Relaxed structures from a DFT study of these cases:
- a 2-atom Mo cluster on monolayer MoSe2
- a single Mo adatom on monolayer MoSe2
- a 3-atom Mo cluster on monolayer MoSe2
- a 4-atom Mo cluster on monolayer MoSe2
- a 5-atom Mo cluster on monolayer MoSe2
- a 6-atom Mo cluster on monolayer MoSe2

They can include metastable forms and reference structures, such as a clean host or a free molecule. Learned potentials proposed many of the starting structures, and made any amorphous part.

A slab (Mo22Se32, net moment 2 μB), relaxed in rev-vdW-DF2:
54
Lattice="13.2148 0 0 6.6074 11.4444 0 0 0 21.7994" pbc="T T F"
Se 1.65 0.958 1.982
Se 4.976 0.973 1.954
Se 8.267 0.955 1.993
Se 11.562 0.951 2.004
Se 3.295 3.829 1.973
Se 6.614 3.82 1.978
Se 9.915 3.805 1.998
Se 13.222 3.804 1.986
Se 4.957 6.677 1.98
Se 8.261 6.654 1.969
Se 11.566 6.654 1.974
Se 14.872 6.686 1.981
Se 6.578 9.547 1.96
Se 9.901 9.536 1.966
Se 13.217 9.543 1.991
Se 16.504 9.537 2.001
Mo 3.329 0.034 3.625
Mo 4.948 2.882 3.634
Mo 13.237 5.713 3.646
Mo 8.209 8.569 3.615
Mo 11.568 8.561 3.631
Mo 6.604 0.015 3.659
Mo 1.667 2.866 3.658
Mo 8.253 2.862 3.668
Mo 11.573 2.861 3.674
Mo 6.604 5.722 3.651
Mo 9.913 5.718 3.665
Mo 16.52 5.73 3.655
Mo 4.954 8.582 3.657
Mo 14.859 8.574 3.672
Mo 6.611 11.43 3.663
Mo 16.515 11.442 3.676
Se 9.871 9.535 5.219
Se 11.571 0.949 5.345
Se 4.961 0.979 5.328
Se 8.254 0.957 5.348
Se 3.312 3.829 5.335
Se 6.594 3.819 5.334
Se 9.911 3.809 5.347
Se 13.231 3.814 5.342
Se 11.576 6.647 5.332
Se 4.955 6.676 5.335
Se 14.875 6.667 5.345
Se 6.604 9.526 5.338
Se 16.519 9.527 5.343
Se 1.683 0.944 5.36
Se 8.271 6.695 5.358
Se 13.181 9.544 5.383
Mo 11.273 7.252 7.847
Mo 9.796 9.557 7.762
Mo 12.177 9.588 7.771
Mo 2.486 0.415 7.867
Mo 4.618 0.443 7.872
Mo 9.139 7.252 7.853

A slab (Mo22Se32), relaxed in PBEsol:
54
Lattice="13.0708 0 0 6.5354 11.3196 0 0 0 21.5617" pbc="T T F"
Se 8.163 0.952 1.949
Se 3.273 3.732 1.928
Se 13.065 3.743 1.942
Se 9.792 3.773 1.946
Se 4.941 6.619 1.927
Se 11.409 6.61 1.943
Se 14.697 6.605 1.945
Se 13.047 9.455 1.939
Se 16.365 9.454 1.938
Se 1.634 0.94 1.971
Se 4.906 0.942 1.959
Se 11.44 0.943 1.95
Se 6.536 3.771 1.958
Se 8.173 6.6 1.958
Se 6.539 9.434 1.97
Se 9.802 9.433 1.967
Mo 3.278 0.001 3.629
Mo 6.543 0.01 3.625
Mo 9.793 0.014 3.608
Mo 13.065 0.003 3.628
Mo 4.904 2.826 3.621
Mo 8.17 2.83 3.624
Mo 11.416 2.835 3.608
Mo 14.711 2.843 3.628
Mo 3.337 5.621 3.551
Mo 9.797 5.644 3.623
Mo 13.009 5.625 3.578
Mo 6.54 5.659 3.619
Mo 8.173 8.48 3.629
Mo 11.444 8.486 3.624
Mo 17.964 8.478 3.627
Mo 14.703 8.563 3.57
Se 14.727 6.597 5.071
Se 1.637 0.94 5.284
Se 8.173 0.948 5.292
Se 4.911 0.951 5.293
Se 11.422 0.954 5.282
Se 13.063 3.731 5.337
Se 3.266 3.771 5.32
Se 6.538 3.772 5.284
Se 9.802 3.768 5.295
Se 4.907 6.606 5.318
Se 8.169 6.59 5.291
Se 11.409 6.617 5.335
Se 6.538 9.431 5.284
Se 9.803 9.433 5.289
Se 13.05 9.447 5.329
Se 16.367 9.46 5.33
Mo 13.341 5.775 6.887
Mo 14.744 8.186 6.918
Mo 15.928 5.904 7.083
Mo 13.273 7.401 8.918
Mo 14.408 5.338 9.018
Mo 15.632 7.45 9.041

A slab (Mo22Se32), relaxed in rev-vdW-DF2:
54
Lattice="13.2148 0 0 6.6074 11.4444 0 0 0 21.7994" pbc="T T F"
Se 1.651 0.95 2.002
Se 4.959 0.949 1.989
Se 8.253 0.961 1.983
Se 11.566 0.956 1.986
Se 3.307 3.77 1.953
Se 6.608 3.812 1.989
Se 9.898 3.814 1.977
Se 13.208 3.788 1.976
Se 4.998 6.693 1.953
Se 8.265 6.674 1.99
Se 11.538 6.678 1.976
Se 14.857 6.679 1.968
Se 6.612 9.54 2.003
Se 9.908 9.537 1.999
Se 13.193 9.559 1.969
Se 16.543 9.56 1.969
Mo 11.539 2.87 3.65
Mo 3.372 5.682 3.579
Mo 13.161 5.69 3.621
Mo 14.865 8.653 3.608
Mo 3.312 0 3.67
Mo 6.614 0.01 3.666
Mo 9.9 0.015 3.651
Mo 13.21 0.003 3.672
Mo 1.658 2.874 3.667
Mo 4.956 2.855 3.657
Mo 8.26 2.861 3.666
Mo 6.613 5.722 3.658
Mo 9.905 5.704 3.663
Mo 8.263 8.574 3.671
Mo 11.57 8.581 3.662
Mo 18.162 8.572 3.666
Se 14.904 6.669 5.132
Se 1.657 0.953 5.336
Se 4.963 0.961 5.343
Se 8.261 0.958 5.342
Se 11.549 0.967 5.333
Se 6.605 3.814 5.332
Se 9.907 3.811 5.349
Se 8.259 6.662 5.341
Se 6.608 9.534 5.336
Se 9.913 9.536 5.339
Se 3.303 3.82 5.359
Se 13.21 3.775 5.389
Se 4.954 6.673 5.356
Se 11.535 6.692 5.384
Se 13.194 9.547 5.373
Se 16.543 9.562 5.375
Mo 13.479 5.85 6.954
Mo 14.898 8.271 7.013
Mo 16.079 5.995 7.218
Mo 13.355 7.49 8.986
Mo 14.497 5.42 9.127
Mo 15.731 7.541 9.169
